Relaxed point defects in K2ZnSnTe4 (I-42m)

Each is one defect in a periodic cell, named by the atoms that it adds and removes. Nearby atoms may have rearranged, and its site needn't be the most stable one. Unless it was free, the lattice is the bulk crystal's, which may come from another functional.

One Te vacancy (K12Sn6Te23Zn6, charge +2), loosely relaxed in r2SCAN:
47
Lattice="8.6855 -8.6855 0 8.6855 8.6855 0 4.3428 4.3428 10.7338" pbc="T T T"
Sn 4.323 4.318 0.006
Te 7.232 -1.459 1.666
Te 7.068 7.06 1.652
Te 11.5 -2.927 1.826
Te 10.166 1.477 1.754
Te 5.756 2.809 1.832
Te 14.547 2.888 1.826
Te 11.573 5.851 1.818
K 12.901 0.094 3.526
K 8.771 4.201 3.533
Zn 4.347 4.346 3.484
K 8.629 -4.232 3.609
K 4.448 -0.07 3.617
Sn 8.679 -0.014 3.557
Zn 13.089 4.396 3.566
Sn 7.96 7.941 4.165
Te 11.587 2.896 5.241
Te 5.906 5.906 5.178
Te 10.187 -1.439 5.399
Te 7.25 1.499 5.394
Te 3.009 2.994 5.366
Te 14.531 5.842 5.371
Te 15.942 1.525 5.496
Te 10.211 7.235 5.523
Zn 8.741 0.054 7.137
K 13.006 0.111 7.124
K 8.794 4.318 7.129
Sn 13.028 4.335 7.137
Zn 17.442 0.074 7.236
K 17.449 4.428 7.175
Sn 4.486 4.468 7.187
K 13.13 8.762 7.188
Te 15.912 -1.455 8.843
Te 15.941 7.242 8.836
Te 10.19 1.503 8.926
Te 11.604 -2.79 8.998
Te 5.901 2.922 9.029
Te 14.535 2.899 8.964
Te 11.586 5.847 8.955
Te 10.235 10.235 9.045
Zn 21.191 3.831 10.33
Sn 8.702 0.006 10.724
K 13.029 0.098 10.673
K 8.793 4.344 10.685
Zn 13.061 4.375 10.695
K 17.25 4.41 10.723
K 13.105 8.56 10.727

One Te vacancy (K12Sn6Te23Zn6, charge +1, atomic moments summing to 0.6 μB), loosely relaxed in r2SCAN:
47
Lattice="8.6855 -8.6855 0 8.6855 8.6855 0 4.3428 4.3428 10.7338" pbc="T T T"
Sn 4.351 -4.336 0.004
Sn 4.332 4.323 0.001
Te 7.104 7.1 1.571
Te 7.235 -1.464 1.69
Te 11.525 -2.917 1.837
Te 10.181 1.49 1.78
Te 5.773 2.84 1.849
Te 14.543 2.889 1.842
Te 11.586 5.85 1.853
K 12.939 0.067 3.537
K 8.755 4.249 3.542
K 8.654 -4.253 3.618
Zn 13.093 -4.276 3.552
K 4.445 -0.037 3.624
Sn 8.684 -0.007 3.571
Zn 13.094 4.393 3.576
Sn 16.583 -0.783 4.152
Te 2.945 2.933 5.265
Te 11.586 2.892 5.257
Te 5.973 5.97 5.281
Te 10.185 -1.436 5.412
Te 7.25 1.5 5.406
Te 14.536 5.839 5.393
Te 10.243 7.264 5.445
Te 15.949 1.565 5.451
K 13.049 0.089 7.123
K 8.781 4.367 7.124
Zn 8.73 0.047 7.154
Sn 13.027 4.33 7.159
Sn 4.416 4.403 7.15
K 17.445 4.395 7.177
K 13.081 8.749 7.18
Zn 8.772 8.773 7.176
Te 7.243 7.236 8.829
Te 10.185 1.5 8.93
Te 15.929 7.239 8.85
Te 11.521 -2.817 8.986
Te 5.875 2.831 9.001
Te 14.529 2.904 9.002
Te 11.596 5.838 8.993
Te 10.214 10.208 8.995
Zn 12.521 12.521 10.263
K 13.024 0.071 10.672
K 8.765 4.338 10.68
Zn 13.069 4.381 10.729
K 17.281 4.401 10.726
K 13.096 8.596 10.731

One Zn vacancy (K12Sn6Te24Zn5, charge -2), relaxed in r2SCAN:
47
Lattice="8.6855 -8.6855 0 8.6855 8.6855 0 4.3428 4.3428 10.7338" pbc="T T T"
K 4.051 -0.015 -0.001
Zn 8.705 0.032 0.049
Sn 13.001 4.315 0.061
Te 7.188 -1.489 1.66
Te 11.554 -2.881 1.761
Te 10.176 1.502 1.767
Te 5.804 2.87 1.767
Te 14.494 2.882 1.93
Te 11.571 5.811 1.928
Te 7.106 7.106 1.89
Te 1.63 1.624 2.027
Sn 8.68 8.674 3.45
K 8.717 -4.26 3.59
K 12.991 -0.07 3.576
K 4.43 0.033 3.593
Sn 8.668 -0.028 3.576
K 8.616 4.309 3.581
Zn 4.374 4.374 3.574
Zn 13.056 4.371 3.638
Te 2.907 2.896 5.271
Te 11.552 2.864 5.31
Te 5.818 5.816 5.34
Te 15.903 1.467 5.354
Te 14.505 5.819 5.435
Te 10.156 7.223 5.365
Te 10.16 -1.471 5.48
Te 7.222 1.468 5.469
K 13.051 0.044 7.134
Zn 17.377 0.012 7.081
K 17.354 4.274 7.138
K 8.727 4.361 7.133
K 12.967 8.68 7.139
Zn 8.71 0.024 7.188
Sn 4.342 4.338 7.214
Sn 12.996 4.309 7.215
Te 11.389 -2.713 8.679
Te 5.971 2.718 8.694
Te 7.192 7.184 8.767
Te 15.899 7.205 8.901
Te 10.14 10.136 8.881
Te 10.157 1.469 8.999
Te 11.551 5.815 9.041
Te 14.49 2.867 9.053
K 13.007 -0.292 10.729
K 17.623 4.385 10.723
Sn 8.639 8.636 10.663
K 13.065 8.946 10.724

One Zn vacancy (K12Sn6Te24Zn5, charge -1, atomic moments summing to 0.6 μB), loosely relaxed in r2SCAN:
47
Lattice="8.6855 -8.6855 0 8.6855 8.6855 0 4.3428 4.3428 10.7338" pbc="T T T"
K 8.663 -4.584 0.001
K 4.1 -0.027 0.003
Zn 8.708 0.027 0.062
Sn 13 4.309 0.099
Te 11.543 -2.871 1.71
Te 7.195 -1.476 1.698
Te 5.817 2.863 1.722
Te 10.164 1.472 1.816
Te 14.504 2.869 1.938
Te 11.562 5.82 1.934
Te 7.134 7.117 1.89
Te 10.296 -7.067 2.038
Zn 13.053 -4.313 3.474
Sn 8.69 8.679 3.517
K 8.682 -4.235 3.592
K 4.446 0.017 3.599
Sn 8.656 -0.032 3.635
K 12.955 -0.038 3.589
K 8.66 4.266 3.594
Zn 13.052 4.366 3.649
Te 11.554 -5.807 5.125
Te 5.833 5.827 5.196
Te 11.553 2.865 5.326
Te 15.898 1.469 5.376
Te 14.499 5.819 5.436
Te 10.157 7.208 5.389
Te 10.165 -1.481 5.599
Te 7.21 1.477 5.585
Sn 4.328 4.324 7.041
Zn 17.393 0.025 7.095
K 13.099 0.08 7.128
K 17.318 4.261 7.139
K 8.768 4.396 7.128
K 12.942 8.646 7.14
Sn 13 4.313 7.228
Zn 8.7 0.017 7.265
Te 11.42 -2.721 8.582
Te 5.949 2.757 8.62
Te 7.194 7.184 8.76
Te 10.163 10.164 8.879
Te 10.163 1.459 9.045
Te 15.883 7.206 8.952
Te 14.494 2.87 9.069
Te 11.551 5.81 9.062
Sn 8.649 8.644 10.631
K 17.562 4.383 10.726
K 13.072 8.884 10.723

One Sn vacancy (K12Sn5Te24Zn6, charge -4), loosely relaxed in r2SCAN:
47
Lattice="8.6855 -8.6855 0 8.6855 8.6855 0 4.3428 4.3428 10.7338" pbc="T T T"
Zn 8.707 0.031 0.088
Sn 13.027 4.295 0.061
Zn 17.41 0.043 0.41
Te 15.804 -1.566 1.578
Te 10.321 -7.047 1.651
Te 11.585 -2.864 1.776
Te 7.197 -1.496 1.778
Te 5.817 2.902 1.778
Te 10.182 1.499 1.904
Te 14.525 2.855 1.925
Te 11.563 5.815 1.875
Zn 13.056 -4.313 3.529
K 8.709 -4.591 3.57
K 13.344 -0.064 3.559
K 4.086 0.004 3.563
Sn 8.661 -0.034 3.648
Zn 13.045 4.36 3.624
K 8.644 4.674 3.556
Te 2.883 2.873 5.225
Te 11.516 2.847 5.268
Te 15.741 1.619 5.443
Te 5.805 5.802 5.377
Te 14.495 5.829 5.396
Te 10.152 -1.478 5.497
Te 7.211 1.467 5.484
Te 10.307 7.067 5.465
Zn 17.371 0.007 6.712
K 13.075 0.088 7.127
K 17.305 4.248 7.133
K 8.768 4.4 7.126
K 12.93 8.632 7.135
Zn 8.707 0.027 7.219
Sn 4.304 4.3 7.191
Sn 12.979 4.307 7.185
Te 15.904 -1.454 8.643
Te 18.775 1.411 8.716
Te 15.89 7.198 8.885
Te 11.541 -2.843 8.951
Te 10.176 1.484 8.984
Te 5.832 2.863 8.977
Te 14.473 2.911 9.118
Te 11.584 5.795 9.12
Sn 17.326 -0.042 10.58
K 13.13 -0.097 10.715
K 17.501 4.265 10.705
K 8.587 4.447 10.711
K 12.948 8.822 10.701

One Sn vacancy (K12Sn5Te24Zn6, charge -3, atomic moments summing to 0.6 μB), relaxed in r2SCAN:
47
Lattice="8.6855 -8.6855 0 8.6855 8.6855 0 4.3428 4.3428 10.7338" pbc="T T T"
Sn 13.017 4.308 0.05
Zn 8.708 0.026 0.08
Zn 17.367 -0.001 0.115
Te 7.17 7.161 1.542
Te 10.19 -7.154 1.57
Te 11.58 -2.867 1.817
Te 7.197 -1.493 1.778
Te 5.806 2.885 1.83
Te 10.187 1.496 1.887
Te 14.522 2.868 1.892
Te 11.562 5.819 1.87
K 8.696 -4.556 3.578
Zn 13.062 -4.302 3.569
K 4.088 0 3.577
Sn 8.665 -0.026 3.635
K 13.325 -0.028 3.565
Zn 13.053 4.363 3.621
K 8.667 4.622 3.563
Te 11.558 -5.81 5.245
Te 11.534 2.848 5.27
Te 5.833 5.828 5.363
Te 14.501 5.831 5.395
Te 10.159 -1.469 5.476
Te 7.208 1.464 5.468
Te 15.791 1.594 5.465
Te 10.259 7.079 5.492
Zn 17.375 0.011 6.774
K 13.104 0.089 7.132
Sn 4.323 4.321 7.139
K 17.3 4.26 7.139
K 8.762 4.4 7.14
K 12.925 8.619 7.14
Zn 8.707 0.026 7.205
Sn 12.984 4.315 7.185
Te 18.794 1.433 8.804
Te 7.211 7.212 8.821
Te 11.542 -2.849 8.91
Te 5.832 2.859 8.923
Te 15.893 7.204 8.877
Te 10.17 1.482 8.977
Te 14.483 2.915 9.108
Te 11.585 5.796 9.118
K 13.056 -0.026 10.725
K 17.445 4.319 10.72
K 8.639 4.371 10.731
Sn 8.681 8.676 10.66
K 13.011 8.753 10.717

One interstitial Te atom (K12Sn6Te25Zn6, charge -2), loosely relaxed in r2SCAN:
49
Lattice="8.6855 -8.6855 0 8.6855 8.6855 0 4.3428 4.3428 10.7338" pbc="T T T"
K 8.704 -4.417 0.001
K 13.026 -0.054 0.013
K 4.313 0.033 0.002
Zn 8.705 8.678 0.02
Sn 12.983 4.359 0.056
Te 15.844 -1.469 1.64
Te 7.165 -1.429 1.643
Te 1.552 1.498 1.581
Te 10.189 1.509 1.772
Te 5.911 2.886 1.811
Te 11.559 -2.884 1.856
Te 14.483 2.865 1.871
Te 11.505 5.822 1.901
K 8.467 -4.063 3.434
Zn 4.7 4.694 3.415
K 4.368 -0.164 3.502
K 12.985 -0.019 3.543
Sn 8.702 -0.034 3.577
Sn 17.371 0.134 3.611
Zn 12.979 4.323 3.611
K 8.662 4.404 3.563
Te 3.753 2.799 5.051
Te 11.473 2.81 5.243
Te 14.656 -2.648 5.357
Te 7.269 1.453 5.449
Te 14.41 5.823 5.383
Te 10.155 -1.537 5.478
Te 18.452 2.437 5.486
Te 10.126 7.117 5.459
Te 15.5 1.323 5.575
Zn 17.218 -0.129 7.121
K 12.868 -0.052 7.245
Zn 8.72 0.02 7.193
K 8.719 4.307 7.173
Sn 12.909 4.279 7.182
Sn 4.54 4.443 7.214
K 12.899 8.668 7.152
K 17.052 4.649 7.344
Te 18.654 1.48 8.789
Te 7.13 7.109 8.875
Te 15.795 7.319 8.911
Te 11.485 -2.912 8.966
Te 10.177 1.482 8.984
Te 5.882 2.83 9.049
Te 11.508 5.862 9.031
Te 14.444 2.87 9.066
Zn 13.031 4.428 10.731
Sn 8.666 8.623 10.707
K 12.935 8.785 10.712

One interstitial Te atom (K12Sn6Te25Zn6, charge -1, atomic moments summing to 0.6 μB), loosely relaxed in r2SCAN:
49
Lattice="8.6855 -8.6855 0 8.6855 8.6855 0 4.3428 4.3428 10.7338" pbc="T T T"
K 8.678 -4.401 0.005
K 13.031 -0.06 0.006
K 4.316 0.033 0.019
Zn 8.694 8.663 0.009
Sn 12.985 4.375 0.057
Te 10.155 -7.205 1.644
Te 15.837 -1.478 1.658
Te 7.187 -1.415 1.667
Te 10.177 1.514 1.781
Te 5.901 2.885 1.809
Te 11.551 -2.878 1.856
Te 14.453 2.872 1.868
Te 11.502 5.835 1.882
Zn 13.405 -3.96 3.393
K 8.477 -4.074 3.468
K 4.365 -0.148 3.52
K 12.94 -0.01 3.54
Sn 8.7 -0.013 3.581
Sn 17.355 0.049 3.599
Zn 12.957 4.333 3.602
K 8.665 4.367 3.56
Te 3.798 2.855 5.094
Te 11.472 2.817 5.26
Te 14.679 -2.641 5.354
Te 7.282 1.459 5.449
Te 14.375 5.821 5.381
Te 10.105 7.084 5.428
Te 10.142 -1.501 5.469
Te 15.572 1.281 5.5
Te 18.512 2.419 5.521
Zn 8.519 8.485 7.133
K 12.896 8.677 7.15
Zn 8.722 0.038 7.205
K 12.883 -0.041 7.225
K 8.722 4.317 7.183
Sn 12.897 4.285 7.18
Sn 4.612 4.47 7.226
K 17.039 4.682 7.323
Te 18.626 1.46 8.7
Te 11.505 -2.946 8.923
Te 7.12 7.088 8.937
Te 15.799 7.339 8.928
Te 10.181 1.492 8.997
Te 14.432 2.869 9.027
Te 11.512 5.848 9.028
Te 5.896 2.832 9.053
Zn 13.048 4.422 10.733
Sn 8.681 8.648 10.705
K 12.927 8.781 10.712

One interstitial K atom (K13Sn6Te24Zn6, charge +1), relaxed in r2SCAN:
49
Lattice="8.6855 -8.6855 0 8.6855 8.6855 0 4.3428 4.3428 10.7338" pbc="T T T"
Sn 12.9 -4.354 0.167
Te 16.114 -1.22 1.439
Te 5.88 2.367 1.493
K 10.538 -2.08 1.724
Te 7.183 -1.55 1.695
Te 10.243 -6.953 1.752
Te 10.106 1.428 1.782
Te 14.416 2.973 1.834
Te 11.408 5.816 1.841
Te 13.382 -2.961 2.995
Zn 4.309 3.222 3.365
Sn 17.399 0.137 3.485
K 8.3 4.477 3.501
K 4.326 -0.221 3.55
Sn 8.472 0.086 3.613
Zn 12.946 4.443 3.582
K 8.447 -4.413 3.694
K 13.07 0.377 3.695
Te 11.416 2.972 5.254
Te 10.114 7.294 5.328
Te 10.031 -1.405 5.37
Te 15.921 1.52 5.399
Te 2.816 2.748 5.387
Te 14.459 5.824 5.396
Te 7.078 1.552 5.481
Te 14.656 -2.44 5.77
Sn 13.01 -4.304 7.07
K 12.819 0.211 7.147
K 8.734 4.39 7.133
Zn 8.601 0.049 7.16
Zn 17.406 0.071 7.191
K 17.334 4.307 7.199
Sn 12.911 4.356 7.158
K 12.905 8.653 7.184
Te 15.732 -1.429 8.645
Te 11.511 -2.823 8.837
Te 15.813 7.212 8.837
Te 5.812 2.918 8.863
Te 10.044 1.501 8.952
Te 14.433 2.887 9.007
Te 11.447 5.818 8.994
Te 10.145 10.117 9.023
Zn 13.211 -4.079 10.57
K 12.805 -0.161 10.563
K 8.484 4.242 10.644
Zn 12.912 4.413 10.692
K 17.556 4.504 10.677
K 13.002 8.687 10.697
Sn 17.21 8.7 10.728

One interstitial K atom (K13Sn6Te24Zn6, charge +2, atomic moments summing to 0.6 μB), relaxed in r2SCAN:
49
Lattice="8.6855 -8.6855 0 8.6855 8.6855 0 4.3428 4.3428 10.7338" pbc="T T T"
Sn 12.917 -4.358 0.199
Te 5.943 2.369 1.433
Te 7.364 7.288 1.515
Te 7.171 -1.553 1.664
Te 10.112 1.401 1.74
Te 10.092 -7.102 1.758
K 10.572 -2.123 1.755
Te 14.371 2.943 1.8
Te 11.406 5.814 1.814
Te 13.567 -2.851 3.041
K 4.262 -0.203 3.506
K 8.551 4.413 3.534
Sn 17.322 0.038 3.581
Sn 8.457 0.087 3.562
Zn 4.861 3.25 3.556
Zn 12.939 4.449 3.57
K 8.358 -4.454 3.665
K 12.987 0.445 3.734
Te 11.573 -5.765 5.18
Te 9.995 -1.381 5.347
Te 11.404 3.003 5.267
Te 15.884 1.503 5.441
Te 7.057 1.605 5.399
Te 14.454 5.855 5.36
Te 10.116 7.279 5.409
Te 14.719 -2.384 5.915
Sn 12.999 -4.279 7.078
Sn 12.932 4.382 7.139
K 12.88 8.73 7.141
Zn 8.59 0.08 7.15
Zn 17.393 0.072 7.229
K 12.78 0.245 7.174
K 17.32 4.307 7.167
K 8.72 4.367 7.174
Te 15.714 -1.432 8.711
Te 11.45 -2.833 8.845
Te 15.792 7.217 8.773
Te 10.015 1.522 8.946
Te 5.731 2.903 8.908
Te 14.434 2.888 8.975
Te 11.452 5.829 8.96
Te 10.14 10.125 9.045
Zn 13.136 -4.069 10.53
K 12.757 -0.163 10.575
K 8.462 4.255 10.642
Zn 12.904 4.393 10.66
K 17.498 4.495 10.653
K 13.035 8.594 10.652
Sn 17.18 8.684 10.691

One interstitial Zn atom (K12Sn6Te24Zn7, charge +2), relaxed in r2SCAN:
49
Lattice="8.6855 -8.6855 0 8.6855 8.6855 0 4.3428 4.3428 10.7338" pbc="T T T"
Zn 8.71 -8.598 0.032
K 8.64 -4.246 0.004
K 4.385 -0.003 0.008
Te 7.226 -1.406 1.639
Te 11.577 -2.795 1.744
Te 15.859 -1.462 1.685
Te 10.169 1.537 1.744
Te 5.842 2.946 1.758
Te 14.517 2.923 1.811
Te 11.559 5.881 1.806
Te 10.158 -7.16 1.855
Zn 13.382 -3.929 3.245
K 8.657 -4.198 3.537
K 4.432 0.033 3.542
Sn 8.674 0.035 3.522
Sn 17.318 -0.014 3.508
K 12.997 0.1 3.531
K 8.733 4.351 3.533
Zn 13.061 4.426 3.532
Te 11.561 2.924 5.214
Te 11.496 -5.824 5.28
Te 14.503 5.877 5.323
Te 14.481 -2.854 5.434
Te 10.169 -1.411 5.361
Te 7.22 1.531 5.353
Te 15.954 1.445 5.543
Te 10.081 7.315 5.554
Zn 18.514 1.201 6.565
Zn 16.34 -0.978 6.651
Zn 8.723 0.09 7.111
Sn 13.005 4.368 7.105
Sn 12.93 -4.389 7.247
K 12.833 0.094 7.182
K 8.732 4.198 7.185
K 17.356 4.574 7.172
K 13.201 8.718 7.179
Te 15.917 7.282 8.82
Te 10.156 1.528 8.936
Te 14.507 2.921 8.937
Te 11.554 5.874 8.929
Te 11.554 -2.81 9.043
Te 15.741 -1.587 9.049
Te 5.819 2.927 9.05
Te 18.991 1.664 9.097
Sn 17.361 0.033 10.62
Sn 8.667 0.028 10.719
Zn 13.065 4.433 10.683
K 17.301 4.472 10.717
K 13.116 8.665 10.718

One interstitial Zn atom (K12Sn6Te24Zn7, charge +1, atomic moments summing to 0.6 μB), relaxed in r2SCAN:
49
Lattice="8.6855 -8.6855 0 8.6855 8.6855 0 4.3428 4.3428 10.7338" pbc="T T T"
Zn 8.703 -8.605 0.019
Sn 4.318 -4.312 0.004
K 8.649 -4.271 0.011
K 4.359 0.006 0.014
Te 15.826 -1.491 1.625
Te 11.579 -2.79 1.735
Te 7.222 -1.411 1.66
Te 5.84 2.945 1.746
Te 10.195 -7.133 1.77
Te 10.175 1.542 1.767
Te 14.512 2.93 1.838
Te 11.554 5.88 1.838
Zn 13.384 -3.928 3.245
K 8.678 -4.237 3.547
K 4.401 0.047 3.546
Sn 8.674 0.034 3.541
Sn 17.318 0.004 3.468
K 13.027 0.09 3.543
K 8.714 4.38 3.546
Zn 13.057 4.429 3.556
Te 11.475 -5.849 5.238
Te 11.555 2.921 5.233
Te 14.508 5.874 5.348
Te 14.503 -2.815 5.404
Te 10.17 -1.413 5.386
Te 7.222 1.528 5.381
Te 15.909 1.476 5.571
Te 10.122 7.273 5.551
Zn 18.488 1.167 6.509
Zn 16.37 -0.967 6.597
Zn 8.723 0.087 7.138
Sn 13.006 4.364 7.135
Sn 12.927 -4.385 7.227
K 12.861 0.083 7.19
K 8.726 4.226 7.192
K 17.361 4.537 7.179
K 13.169 8.723 7.181
Te 15.912 7.273 8.833
Te 11.537 -2.794 9.045
Te 15.746 -1.584 9.002
Te 10.163 1.528 8.952
Te 18.987 1.662 9.034
Te 5.831 2.916 9.048
Te 14.516 2.926 8.983
Te 11.559 5.876 8.969
Sn 17.364 0.039 10.59
Zn 13.066 4.436 10.699
K 17.328 4.47 10.724
K 13.11 8.696 10.724

One interstitial Sn atom (K12Sn7Te24Zn6, charge +4), relaxed in r2SCAN:
49
Lattice="8.6855 -8.6855 0 8.6855 8.6855 0 4.3428 4.3428 10.7338" pbc="T T T"
Sn 13.028 4.286 0.047
Zn 8.706 8.668 0.027
Sn 9.853 -1.2 0.481
Zn 7.557 1.12 0.577
Te 7.209 -1.492 1.507
Te 10.053 1.375 1.721
Te 7.2 7.185 1.717
Te 1.472 1.437 1.828
Te 5.831 2.86 1.758
Te 11.476 -2.956 1.884
Te 14.49 2.858 1.92
Te 11.605 5.805 1.873
K 8.606 -4.472 3.644
K 4.22 -0.062 3.633
Zn 13.066 4.37 3.632
K 8.788 4.501 3.638
Sn 8.655 8.631 3.608
Sn 8.568 -0.103 3.744
K 13.174 -0.046 3.658
Zn 5.012 3.79 4.089
Te 2.913 2.841 5.26
Te 11.569 2.854 5.317
Te 7.185 1.512 5.436
Te 14.539 5.868 5.391
Te 10.172 -1.457 5.464
Te 15.909 1.487 5.481
Te 5.951 5.788 5.46
Te 10.164 7.238 5.464
K 12.946 -0.05 7.147
Sn 12.978 4.399 7.111
K 17.488 4.421 7.127
Zn 8.716 0.013 7.236
K 8.75 4.245 7.178
Sn 4.337 4.297 7.195
Zn 8.736 8.723 7.154
K 13.037 8.738 7.162
Te 14.716 2.686 8.576
Te 11.446 5.953 8.835
Te 7.194 7.164 8.8
Te 11.559 -2.89 8.946
Te 15.901 7.203 8.883
Te 10.225 1.462 9.023
Te 18.833 1.519 8.987
Te 5.816 2.839 8.987
Sn 17.29 -0.038 10.608
K 12.975 -0.387 10.72
K 8.435 4.322 10.683
K 17.652 4.476 10.715
K 13.109 8.867 10.696

One interstitial Sn atom (K12Sn7Te24Zn6, charge +2), relaxed in r2SCAN:
49
Lattice="8.6855 -8.6855 0 8.6855 8.6855 0 4.3428 4.3428 10.7338" pbc="T T T"
K 4.28 0.056 0.031
K 8.708 4.342 0.016
Sn 12.79 4.497 0.004
K 8.653 -4.365 0.085
Zn 8.681 -0.05 0.104
Te 11.995 -2.77 1.512
Te 15.885 -1.436 1.636
Te 10.09 -7.065 1.839
Te 13.959 2.686 1.825
Te 5.92 2.771 1.764
Te 7.222 -1.573 1.862
Te 10.095 1.404 1.886
Te 11.383 5.928 1.908
K 9.859 -3.61 3.536
Zn 4.567 4.369 3.464
Sn 8.648 8.644 3.504
K 12.903 -0.161 3.635
K 4.372 0.033 3.563
K 8.559 4.322 3.591
Zn 12.493 4.292 3.642
Sn 8.615 -0.018 3.741
Sn 15.766 3.715 3.725
Te 2.998 2.874 5.195
Te 10.179 7.212 5.32
Te 15.736 1.322 5.398
Te 11.33 2.727 5.379
Te 14.255 5.645 5.372
Te 5.856 5.85 5.352
Te 7.11 1.497 5.501
Te 10.108 -1.289 5.734
Sn 4.372 4.331 7.136
K 17.403 4.287 7.072
K 8.669 4.358 7.179
Zn 8.897 8.62 7.16
K 13.036 8.658 7.168
K 12.997 -0.018 7.267
Zn 8.574 0.175 7.323
Sn 12.831 4.129 7.28
Te 7.267 7.216 8.747
Te 10.318 10.146 8.786
Te 11.571 -2.86 8.948
Te 15.818 7.227 8.931
Te 5.837 2.926 9.03
Te 10.129 1.55 9.101
Te 14.464 2.809 9.067
Te 11.552 5.757 9.091
Sn 8.904 8.541 10.546
K 17.402 4.339 10.551
Zn 13.057 -4.257 10.723

One interstitial Sn atom (K12Sn7Te24Zn6, charge +3, atomic moments summing to 0.6 μB), loosely relaxed in r2SCAN:
49
Lattice="8.6855 -8.6855 0 8.6855 8.6855 0 4.3428 4.3428 10.7338" pbc="T T T"
Zn 0.036 -0.018 0.02
Sn 13.018 4.292 0.046
Sn 9.786 -1.057 0.355
Zn 7.62 1.096 0.689
Te 7.145 -1.422 1.725
Te 7.207 7.176 1.691
Te 11.475 -2.88 1.792
Te 1.487 1.448 1.796
Te 5.812 2.882 1.752
Te 10.058 1.545 1.917
Te 14.492 2.863 1.907
Te 11.575 5.807 1.858
K 8.646 -4.442 3.623
K 4.233 -0.056 3.625
K 13.145 -0.056 3.628
Zn 13.041 4.371 3.615
K 8.729 4.492 3.629
Sn 8.665 8.631 3.574
Sn 8.59 -0.022 3.794
Zn 4.92 3.835 4.039
Te 2.894 2.824 5.292
Te 11.547 2.853 5.292
Te 5.917 5.783 5.45
Te 14.517 5.84 5.372
Te 10.177 7.202 5.416
Te 10.156 -1.47 5.474
Te 7.153 1.51 5.52
Te 15.92 1.461 5.466
K 12.914 -0.075 7.12
Sn 13.033 4.307 7.116
K 17.477 4.428 7.116
Zn 8.759 8.671 7.123
Sn 4.344 4.28 7.211
K 8.775 4.275 7.182
K 13.028 8.666 7.168
Zn 8.72 0.012 7.271
Te 14.798 2.561 8.421
Te 7.21 7.156 8.798
Te 11.533 5.857 8.905
Te 15.9 7.171 8.908
Te 10.179 10.166 8.932
Te 11.574 -2.893 8.971
Te 10.206 1.462 9.021
Te 5.839 2.83 9.003
Sn 17.286 -0.004 10.599
K 12.983 -0.299 10.706
K 8.495 4.318 10.696
K 17.629 4.437 10.705
K 13.098 8.833 10.7

One interstitial Sn atom (K12Sn7Te24Zn6, charge +1, atomic moments summing to 0.6 μB), relaxed in r2SCAN:
49
Lattice="8.6855 -8.6855 0 8.6855 8.6855 0 4.3428 4.3428 10.7338" pbc="T T T"
K 4.28 0.02 0.04
K 8.753 4.341 0.019
K 8.6 -4.363 0.086
Zn 8.678 -0.043 0.106
Te 11.986 -2.78 1.51
Te 15.872 -1.465 1.608
Te 10.066 -7.071 1.841
Te 5.924 2.768 1.783
Te 7.218 -1.561 1.851
Te 10.107 1.416 1.877
Te 13.99 2.66 1.863
Te 11.33 5.994 1.981
K 9.827 -3.593 3.53
Zn 4.553 4.359 3.467
Sn 8.639 8.599 3.519
K 12.916 -0.156 3.637
K 4.368 0.02 3.572
K 8.584 4.323 3.594
Zn 12.549 4.334 3.605
Sn 8.618 -0.005 3.73
Sn 15.796 3.603 3.74
Te 2.968 2.872 5.194
Te 5.851 5.842 5.341
Te 11.367 2.764 5.358
Te 14.321 5.633 5.369
Te 10.196 7.194 5.36
Te 15.741 1.271 5.469
Te 7.107 1.509 5.483
Te 10.127 -1.27 5.714
Sn 4.362 4.328 7.13
K 17.37 4.321 7.073
K 8.686 4.354 7.184
Zn 8.9 8.623 7.164
K 13.038 8.645 7.165
K 12.972 0.014 7.278
Zn 8.568 0.168 7.333
Sn 12.844 4.164 7.274
Te 7.263 7.205 8.768
Te 15.786 7.185 8.836
Te 10.331 10.155 8.811
Te 11.563 -2.86 8.943
Te 10.153 1.588 9.003
Te 5.829 2.926 9.027
Te 14.459 2.819 9.072
Te 11.547 5.77 9.106
Sn 8.912 8.532 10.549
K 17.385 4.369 10.558
Zn 13.042 -4.262 10.731
Sn 17.11 8.864 10.715

Te in place of one K atom (K11Sn6Te25Zn6, charge +1), relaxed in r2SCAN:
48
Lattice="8.6855 -8.6855 0 8.6855 8.6855 0 4.3428 4.3428 10.7338" pbc="T T T"
K 13.024 -0.01 0.071
Te 8.595 -4.23 1.171
Te 7.359 -1.523 1.373
Te 9.98 -7.113 1.679
Te 11.483 -3.036 1.7
Te 15.814 -1.467 1.7
Te 10.242 1.467 1.741
Te 14.597 3.115 1.667
Te 11.551 5.893 1.745
Te 5.807 2.796 1.816
Sn 8.768 -0.124 3.487
K 4.31 0.006 3.507
K 8.679 4.372 3.49
Zn 13.094 4.557 3.509
Sn 17.234 0.041 3.57
Zn 4.316 4.207 3.575
K 13.059 -0.054 3.791
K 8.701 -4.44 4.295
Te 11.637 2.931 5.099
Te 7.221 1.414 5.203
Te 2.883 2.746 5.306
Te 5.77 5.722 5.301
Te 14.538 5.94 5.315
Te 10.168 7.259 5.282
Te 10.212 -1.461 5.434
Te 15.834 1.409 5.529
Zn 8.681 0.073 7.04
K 8.726 4.306 6.989
Sn 13.062 4.334 7.038
Zn 8.769 8.649 7.128
K 13.025 8.708 7.122
Sn 4.298 4.281 7.152
K 17.442 4.339 7.396
K 13.047 -0.025 7.76
Te 7.296 7.057 8.733
Te 10.117 1.596 8.781
Te 15.894 7.257 8.765
Te 14.596 2.927 8.871
Te 11.602 5.804 8.887
Te 11.502 -2.918 8.961
Te 5.783 2.851 9
Te 10.18 10.101 8.956
Sn 8.62 0.135 10.553
K 8.637 4.367 10.617
Zn 13.235 4.472 10.553
Sn 8.676 8.5 10.628
Zn 21.633 4.314 10.679
K 13.019 8.648 10.688
